Relaxed structures: amorphous Ga25Si25S50

A learned potential made each cell by melting and quenching, and DFT then relaxed it at 0 K.

A cell of the glass, with its volume free (24 Ga, 48 S and 24 Si atoms), relaxed in r2SCAN+rVV10:
96
Lattice="13.1292 0 0 0 13.1292 0 0 0 13.1292" pbc="T T T"
S 5.825 8.986 0.397
Ga 5.971 11.901 0.45
S 0.867 5.276 0.523
S 5.768 1.402 0.814
Ga 13.123 13.101 0.832
S 2.109 8.362 0.982
Ga 2.333 0.495 1.104
Si 3.718 11.666 1.124
Ga 8.203 9.024 1.404
S 2.968 2.639 1.593
S 8.714 3.518 1.552
Ga 5.949 5.122 1.681
Si 9.131 12.913 1.88
Ga 4.257 8.536 1.978
S 11.473 10.25 2.2
Si 7.561 11.215 2.179
S 12.593 2.736 2.368
Si 11.345 12.44 2.39
Si 8.391 1.833 2.842
Si 6.108 1.625 2.956
Si 1.484 3.057 2.969
S 3.715 10.526 3.031
S 7.997 7.403 3.271
S 4.55 6.861 3.381
S 5.395 3.488 3.775
Ga 5.844 11.289 3.835
S 11.536 7.352 3.937
S 1.807 4.923 4.008
Si 11.719 9.458 4.144
S 5.257 0.295 4.384
Ga 12.381 1.814 4.435
S 11.492 12.924 4.512
Si 9.572 7.671 4.707
S 1.662 1.779 4.818
S 8.986 2.647 4.787
Ga 6.113 7.628 4.852
S 0.412 10.171 4.874
S 9.705 9.839 5.071
Ga 7.004 4.005 5.34
Si 1.261 3.76 5.689
S 5.898 9.816 5.758
S 12.244 3.682 5.868
Ga 7.12 6.134 6.432
S 9.382 6.558 6.432
Ga 8.335 1.374 6.639
S 3.028 7.616 6.579
Ga 1.368 9.19 6.678
Si 4.362 9.122 7.29
S 6.472 2.56 7.372
S 2.933 10.789 7.435
S 2.231 4.304 7.47
Ga 9.365 10.271 7.498
Si 8.481 12.499 7.876
S 12.157 12.722 7.922
S 10.041 2.453 8.204
Ga 12.026 3.614 8.322
Ga 11.484 10.589 8.532
S 2.004 1.054 8.588
S 6.393 5.928 8.626
S 11.821 5.907 8.601
S 0.135 9.086 8.614
Si 10.395 0.406 8.832
Si 1.172 3.014 8.915
S 8.122 8.907 8.93
S 4.92 12.607 8.863
Ga 5.849 8.244 9.155
Si 6.615 2.213 9.504
Ga 1.707 10.58 9.515
Si 6.922 13.039 9.579
Si 3.716 0.908 9.9
Ga 8.184 5.584 10.094
S 4.715 2.728 10.313
Si 10.599 5.852 10.341
S 7.93 3.312 10.803
S 10.857 10.752 10.796
S 1.72 3.511 10.901
S 0.976 6.873 10.896
Ga 0.977 12.408 10.901
S 3.161 9.57 11.046
Ga 8.576 10.052 10.951
Ga 10.676 13.098 11.129
S 11.471 4.133 11.386
Si 0.312 4.953 11.615
Ga 5.438 7.721 11.569
Si 7.325 11.989 11.62
S 3.026 0.116 11.763
S 12.693 0.862 11.772
S 10.868 7.441 11.791
S 7.497 6.466 12.126
S 4.1 5.988 12.409
Si 8.896 8.131 12.361
Si 8.948 0.163 12.684
Si 2.15 6.691 12.674
S 0.398 10.892 12.728
Si 2.391 10.239 12.914
Ga 7.85 2.209 12.995

A cell of the glass, with its volume free (24 Ga, 48 S and 24 Si atoms), relaxed in r2SCAN+rVV10:
96
Lattice="12.9783 0 0 0 12.9783 0 0 0 12.9783" pbc="T T T"
Si 10.028 12.714 0.003
S 8.13 3.099 0.154
Si 3.538 5.477 0.435
S 2.531 10.656 0.376
Ga 5.612 2.722 0.485
Si 1.438 4.289 0.52
S 12.133 9.667 0.862
S 2.943 7.37 1.082
Si 9.093 1.446 1.2
Ga 5.853 0.324 1.302
Ga 0.049 1.058 1.318
Ga 4.352 9.247 1.279
S 1.994 2.402 1.362
S 5.125 4.695 1.597
S 0.1 5.442 1.73
Si 11.147 4.479 1.807
Si 0.852 10.325 1.871
Ga 11.033 11.48 1.876
Si 11.105 2.188 2.17
S 7.774 0.578 2.609
S 8.995 7.289 2.682
S 0.264 12.236 2.757
S 4.2 12.342 2.809
Si 4.838 10.287 3.429
Si 9.832 5.46 3.499
S 1.309 9.211 3.559
Ga 9.573 11.262 3.809
S 8.562 3.842 4.018
Ga 3.389 5.438 3.964
Ga 3.448 8.272 4.042
Ga 7.211 10.48 3.991
S 5.102 2.344 4.126
Ga 10.279 2.245 4.413
Si 9.672 8.073 4.599
Ga 3.74 0.619 4.827
S 1.641 1.731 4.797
S 10.838 9.716 5.035
S 10.806 6.387 5.181
S 7.614 8.279 5.347
S 9.735 0.211 5.398
S 11.753 3.505 5.709
S 5.564 5.266 5.727
Si 5.431 3.168 5.994
S 6.687 11.658 6.128
S 1.641 5.051 6.346
Si 1.962 2.917 6.451
S 0.185 12.042 6.474
Ga 4.402 12.002 6.621
S 7.16 2.142 6.871
S 4.829 8.455 6.917
Ga 6.924 9.639 7.047
Ga 11.202 0.144 7.153
S 3.863 2.639 7.378
S 1.599 9.098 7.432
Si 11.761 2.451 7.47
S 8.678 6.038 7.779
Ga 4.937 6.184 7.792
Si 3.619 9.933 7.878
Si 0.497 10.858 8.123
Si 2.672 5.454 8.222
S 0.829 2.273 8.258
S 11.913 6.822 8.608
S 4.934 0.012 8.821
Si 6.524 1.509 8.794
S 11.579 10.134 8.924
Ga 1.356 7.235 9.014
S 10.605 3.444 9.124
Si 10.181 5.591 9.143
Ga 6.885 6.07 9.172
S 7.362 9.873 9.307
Si 10.867 12.185 9.351
S 6.153 3.484 9.609
S 1.548 11.823 9.662
Ga 1.888 3.849 9.826
S 4.052 9.525 10.021
Ga 8.684 11.65 9.951
S 7.926 0.846 10.189
Ga 5.656 11.313 10.293
Ga 11.777 8.291 10.411
S 3.174 2.18 10.684
S 0.983 8.122 11.117
Ga 2.07 10.155 11.148
Si 11.515 0.453 11.305
Si 4.803 3.424 11.284
S 4.046 5.462 11.3
Si 9.392 6.095 11.329
Ga 11.302 2.86 11.355
S 7.296 6.29 11.356
S 0.364 4.292 11.53
S 10.236 7.956 11.934
S 0.433 0.079 12.247
S 8.614 11.153 12.288
Si 6.372 11.413 12.624
Ga 3.067 0.644 12.697
Si 9.947 4.311 12.751
S 6.072 9.296 12.807

A cell of the glass, with its volume free (24 Ga, 48 S and 24 Si atoms), relaxed in r2SCAN+rVV10:
96
Lattice="13.0782 0 0 0 13.0782 0 0 0 13.0782" pbc="T T T"
Si 3.909 0.042 0.06
Si 10.812 4.049 0.233
Ga 3.144 8.295 0.478
S 0.099 0.443 0.561
S 10.135 2.016 0.556
Si 4.358 2.147 0.858
Ga 12.491 11.427 0.923
S 10.214 11.341 1.302
S 4.93 7.129 1.591
S 2.544 2.717 1.799
Si 6.089 10.834 1.789
Si 3.873 11.655 1.825
S 10.766 7.171 2.139
S 1.376 6.336 2.174
Si 10.5 4.983 2.321
Si 2.533 9.784 2.272
S 5.864 2.352 2.558
Si 0.311 10.115 2.66
Si 5.665 8.758 2.879
S 8.613 4.49 3.144
Ga 12.946 7.766 3.085
S 7.216 12.163 3.093
Ga 3.898 3.868 3.169
Ga 3.282 6.263 3.407
Si 5.768 0.491 3.735
S 3.728 12.88 3.656
S 11.809 4.183 3.779
S 7.145 7.584 3.999
S 0.358 0.542 4.246
Si 3.807 9.281 4.15
Si 0.17 11.495 4.562
Si 9.927 3.689 4.661
S 9.821 1.582 4.862
Ga 8.631 8.948 5.051
S 12.568 7.349 5.381
Si 3.497 7.433 5.464
Ga 3.835 11.24 5.477
S 11.364 11.196 5.631
S 6.059 0.91 5.783
S 6.063 4.471 5.892
Ga 5.75 6.698 5.948
Ga 10.965 8.877 5.918
S 0.811 3.502 6.036
S 1.495 10.773 6.076
Si 0.961 1.394 6.156
S 7.788 10.751 6.254
Ga 8.219 1.655 6.434
S 9.643 4.859 6.45
S 2.928 0.997 6.766
Ga 1.46 7.088 6.803
Si 7.795 3.894 7.012
Ga 5.6 11.9 6.985
Ga 12.84 11.494 7.563
S 7.344 7.259 7.65
S 12.772 0.696 7.78
Ga 1.374 4.876 7.803
Ga 8.367 9.459 8.02
S 10.497 8.645 8.196
S 8.373 0.436 8.35
Ga 1.941 0.6 8.809
S 4.129 8.093 8.847
S 0.955 8.326 8.833
S 3.649 4.671 9.05
S 2.62 11.512 9.146
S 7.646 3.94 9.154
S 5.186 1.569 9.263
Si 6.187 7.95 9.347
Ga 12.277 9.891 9.257
Ga 5.082 12.169 9.39
Si 7.317 1.848 9.524
S 12.845 5.012 9.494
S 7.111 9.772 9.827
S 10.84 2.409 10.18
Si 4.062 6.432 10.201
Ga 0.707 6.801 10.528
Ga 3.882 2.938 10.736
Si 1.773 1.869 10.785
S 6.051 6.55 10.948
Ga 12.866 3.151 10.977
S 10.402 12.304 11
Ga 1.831 11.058 11.333
Si 9.86 1.281 11.641
S 7.709 1.429 11.56
Si 12.644 9.995 11.665
S 2.66 6.427 11.821
S 3.691 9.752 11.82
Ga 5.227 11.688 11.753
S 9.363 8.894 11.946
S 9.676 5.364 12.063
Si 1.749 0.149 12.339
S 12.843 7.897 12.349
Si 10.405 10.682 12.411
S 5.113 3.581 12.555
Ga 10.611 7.256 12.839
S 12.882 4.191 12.992
S 6.94 10.79 12.963

A cell of the glass, with its volume free (24 Ga, 48 S and 24 Si atoms), relaxed in r2SCAN+rVV10:
96
Lattice="13.14 0 0 0 13.14 0 0 0 13.14" pbc="T T T"
Ga 11.469 2.81 0.224
Si 1.896 0.016 0.268
S 3.72 11.977 0.306
Si 13.066 6.457 0.386
Si 8.701 10.2 0.46
Ga 9.109 5.854 0.713
S 6.593 9.83 0.689
S 9.112 3.093 0.835
Ga 3.995 3.317 0.9
S 2.074 1.971 1.06
S 0.163 12.296 1.109
S 12.694 4.662 1.42
S 12.693 8.123 1.736
S 5.922 2.708 2.063
S 3.394 5.121 2.065
Ga 12.056 1.303 2.326
S 9.653 9.942 2.345
Ga 0.853 10.378 2.314
Ga 5.91 0.422 2.535
S 7.237 6.867 2.533
S 4.19 8.399 2.467
Si 6.327 8.769 2.541
Ga 3.261 10.518 2.487
S 8.1 13.048 2.515
Ga 10.653 5.484 2.878
Ga 1.014 2.278 3.186
Si 8.445 11.247 3.597
Si 2.315 4.323 3.742
Si 12.479 7.011 3.677
Ga 4.159 12.421 3.687
S 10.849 3.29 3.953
Ga 11.338 12.676 4.001
Si 5.797 3.25 4.21
S 6.708 10.07 4.222
S 2.11 0.401 4.308
S 12.929 10.847 4.307
Ga 6.605 5.558 4.364
Si 1.419 6.34 4.567
Ga 3.377 7.919 4.816
Ga 12.073 8.858 5.089
S 9.682 11.631 5.243
Si 3.771 3.445 5.352
Ga 9.147 3.164 5.614
S 8.64 5.506 5.581
S 5.244 6.827 5.736
S 12.381 0.98 5.849
Ga 7.088 1.921 5.839
Ga 12.258 3.341 5.789
Ga 3.944 10.273 5.903
Si 3.166 1.259 6.002
Si 4.72 12.618 6.024
Si 0.392 5.264 6.374
S 6.774 12.854 6.474
Ga 4.745 4.879 7.088
S 11.5 8.791 7.184
S 8.312 8.759 7.377
S 10.644 3.304 7.544
Si 0.204 0.426 7.662
Si 6.516 3.352 7.732
Ga 8.589 6.48 7.719
Ga 12.098 6.679 7.73
S 1.998 1.532 7.843
S 0.224 11.437 7.839
S 4.676 9.009 8.004
Ga 1.657 5.07 8.352
Si 6.725 8.435 8.671
Si 10.446 5.115 8.78
S 3.703 5.483 8.97
S 5.399 2.094 9.114
S 6.752 6.415 9.104
S 0.753 7.4 9.198
Ga 8.376 3.668 9.283
S 9.88 11.329 9.257
S 12.157 0.851 9.371
Si 11.95 11.86 9.403
Si 4.715 10.138 9.806
S 4.602 12.256 9.783
S 0.606 4.117 10.302
S 6.631 9.59 10.477
S 9.348 1.912 10.552
Si 0.505 6.176 10.861
Ga 11.295 3.929 10.98
S 2.965 9.713 10.97
Si 5.586 2.826 11.092
S 12.361 10.857 11.235
S 1.745 0.171 11.285
Si 10.225 10.767 11.283
Si 3.21 11.797 11.299
S 7.175 4.316 11.388
S 3.815 3.611 11.824
S 11.748 6.548 11.821
S 9.561 8.909 12.133
Si 8.164 2.547 12.182
S 6.457 1.249 12.309
S 1.784 6.618 12.511
S 9.187 12.053 12.652

A cell of the glass, with its volume free (24 Ga, 48 S and 24 Si atoms), relaxed in r2SCAN+rVV10:
96
Lattice="13.0543 0 0 0 13.0543 0 0 0 13.0543" pbc="T T T"
Si 12.828 3.603 0.15
S 4.541 4.393 0.221
Ga 4.227 8.674 0.169
Ga 9.44 2.563 0.319
Si 8.151 8.584 0.367
Si 2.056 7.614 0.484
Ga 2.173 12.175 0.465
Ga 5.415 6.558 0.634
Si 12.494 1.412 0.942
S 0.225 8.722 0.903
S 2.976 1.137 1.102
S 7.258 2.648 1.132
Si 6.129 9.761 1.206
S 6.137 11.908 1.19
S 10.557 1.145 1.72
S 2.349 6.03 1.923
Si 0.657 4.692 2.072
Ga 10.313 5.521 2.147
S 9.271 7.866 2.161
S 2.611 10.867 2.313
Si 1.293 1.369 2.356
Si 0.859 9.729 2.669
Ga 6.971 3.966 3.038
S 6.151 6.136 2.956
S 12.263 5.761 3.23
S 12.426 11.18 3.207
S 1.498 3.195 3.402
S 6.388 9.471 3.359
Si 7.56 7.728 3.488
S 9.091 4.235 3.876
Si 0.747 12.694 3.874
S 1.171 8.309 4.24
S 5.472 2.81 4.341
S 12.476 0.951 4.988
S 4.506 12.039 4.97
S 3.237 5.419 5.187
S 8.469 7.687 5.351
Si 2.366 11.963 5.373
S 9.158 12.465 5.505
Ga 8.372 5.461 5.712
Ga 2.003 9.655 5.803
Si 4.856 4.122 5.872
Si 10.986 0.169 6.269
S 4.121 8.864 6.52
S 11.328 9.54 6.548
S 12.923 6.222 6.588
S 1.071 3.273 6.701
S 6.311 5.38 6.711
Si 4.827 10.919 6.729
Si 1.837 5.302 6.774
S 10.45 2.143 6.973
S 6.854 10.395 7.144
S 9.823 5.345 7.507
Si 2.209 12.704 7.54
Ga 11.979 4.011 7.576
Ga 8.334 12.099 7.576
S 4.38 2.845 7.65
Si 11.53 11.344 7.662
Ga 12.353 8.06 7.944
Ga 2.282 1.936 8.127
S 1.243 9.423 8.287
S 4.04 11.91 8.439
S 7.523 1.015 8.481
S 2.705 5.996 8.539
Si 0.55 11.536 8.72
Ga 3.414 8.31 8.824
S 8.129 8.063 9.137
S 9.957 11.346 9.175
Ga 9.631 2.18 9.275
Si 9.053 4.51 9.374
Ga 6.324 9.601 9.429
Ga 4.523 4.425 9.46
Si 12.42 3.888 9.911
Si 6.843 4.451 10.005
S 11.857 1.749 10.056
S 11.636 7.698 10.104
Ga 9.76 9.057 10.273
S 2.133 1.699 10.526
Ga 6.562 6.774 10.489
Ga 0.446 0.081 10.62
Si 7.216 0.523 10.557
Ga 10.738 5.437 10.781
Ga 4.72 8.379 10.846
S 6.951 11.493 10.846
Si 1.211 3.59 11.285
S 9.038 1.122 11.432
S 5.425 1.314 11.359
Ga 3.15 4.927 11.457
S 1.69 6.775 11.624
S 3.117 11.395 11.657
Ga 6.339 3.48 12.186
Ga 5.153 12.142 12.241
S 9.67 9.694 12.429
S 7.689 6.65 12.599
S 12.976 12.61 12.815
Si 10.685 4.58 13.016

A cell of the glass, with its volume free (24 Ga, 48 S and 24 Si atoms), relaxed in r2SCAN+rVV10:
96
Lattice="13.047 0 0 0 13.047 0 0 0 13.047" pbc="T T T"
Si 3.903 1.943 0.074
S 2.8 3.728 0.127
S 6.2 5.548 0.146
S 3.272 9.018 0.184
S 5.874 11.779 0.228
Si 11.971 12.491 0.241
Si 8.259 5.036 0.3
Ga 10.138 2.726 0.413
S 9.412 6.812 0.46
Si 6.924 9.956 0.61
S 0.467 0.613 1.13
S 11.92 10.634 1.129
S 0.374 6.807 1.211
S 8.941 10.148 1.267
S 11.864 3.562 1.503
Si 8.59 8.132 1.943
S 3.632 1.01 1.965
Ga 6.457 2.395 2.015
S 8.434 3.64 2.016
Si 5.265 12.643 2.097
S 6.418 8.49 2.153
S 3.434 6.82 2.932
Si 1.338 7.489 2.938
S 6.934 0.443 3.084
S 1.415 9.6 3.07
S 4.168 11.196 3.123
Ga 11.143 2.801 3.421
S 9.492 7.331 3.648
S 1.354 3.454 3.711
S 10.736 0.655 3.84
S 5.356 3.585 3.806
Ga 3.305 4.699 3.799
S 10.937 10.236 4.548
Ga 6.907 9.563 4.589
S 0.276 6.886 4.65
Si 9.214 9.086 4.898
Si 5.124 11.107 5.041
S 10.918 4.296 5.055
S 6.4 7.289 5.184
Ga 4.144 7.537 5.228
Si 1.371 10.001 5.204
S 0.931 12.158 5.19
Ga 2.139 1.927 5.276
Si 4.527 2.198 5.354
Ga 0.221 4.71 5.449
Ga 12.337 9.004 5.922
Si 10.747 0.569 5.993
S 3.322 5.447 5.989
Si 3.516 9.71 6.024
Si 5.323 0.16 6.289
S 9.101 12.374 6.681
Ga 10.392 2.841 6.791
Si 12.571 12.365 6.792
S 8.085 2.852 7.014
Si 4.463 3.89 7.112
S 11.083 7.327 7.069
Si 9.175 8.413 7.137
Ga 7.199 6.956 7.442
Ga 7.347 0.675 7.54
Ga 2.165 1.419 7.641
Ga 0.8 4.554 7.812
S 3.845 12.91 7.823
Ga 6.701 4.621 7.864
S 6.597 10.49 7.901
S 12.218 10.543 7.86
Ga 9.874 10.529 8.021
Ga 4.409 9.74 8.215
S 4.791 7.376 8.34
S 0.309 0.384 8.503
S 11.543 3.759 8.568
Si 2.74 3.4 8.71
S 0.849 6.77 8.788
Ga 11.731 1.731 9.615
Ga 11.517 7.222 9.613
S 7.43 0.451 9.922
S 3.286 10.426 10.045
Ga 7.293 11.105 10.001
S 6.535 4.138 10.102
S 9.703 11.027 10.269
Ga 9.756 0.321 10.363
Si 4.143 6.945 10.353
Si 1.886 6.303 10.627
S 7.548 7.55 10.619
Ga 2.176 3.953 10.974
Si 6.119 5.947 11.066
S 0.102 2.546 11.317
Si 4.219 9.036 11.338
S 12.917 12.187 11.339
Si 6.547 9.309 11.454
S 3.09 0.588 11.624
S 9.249 3.947 11.806
Si 1.056 0.801 12.145
Ga 0.044 9.832 12.377
Ga 1.49 7.761 12.495
S 10.028 0.43 12.925
S 5.978 2.119 12.861
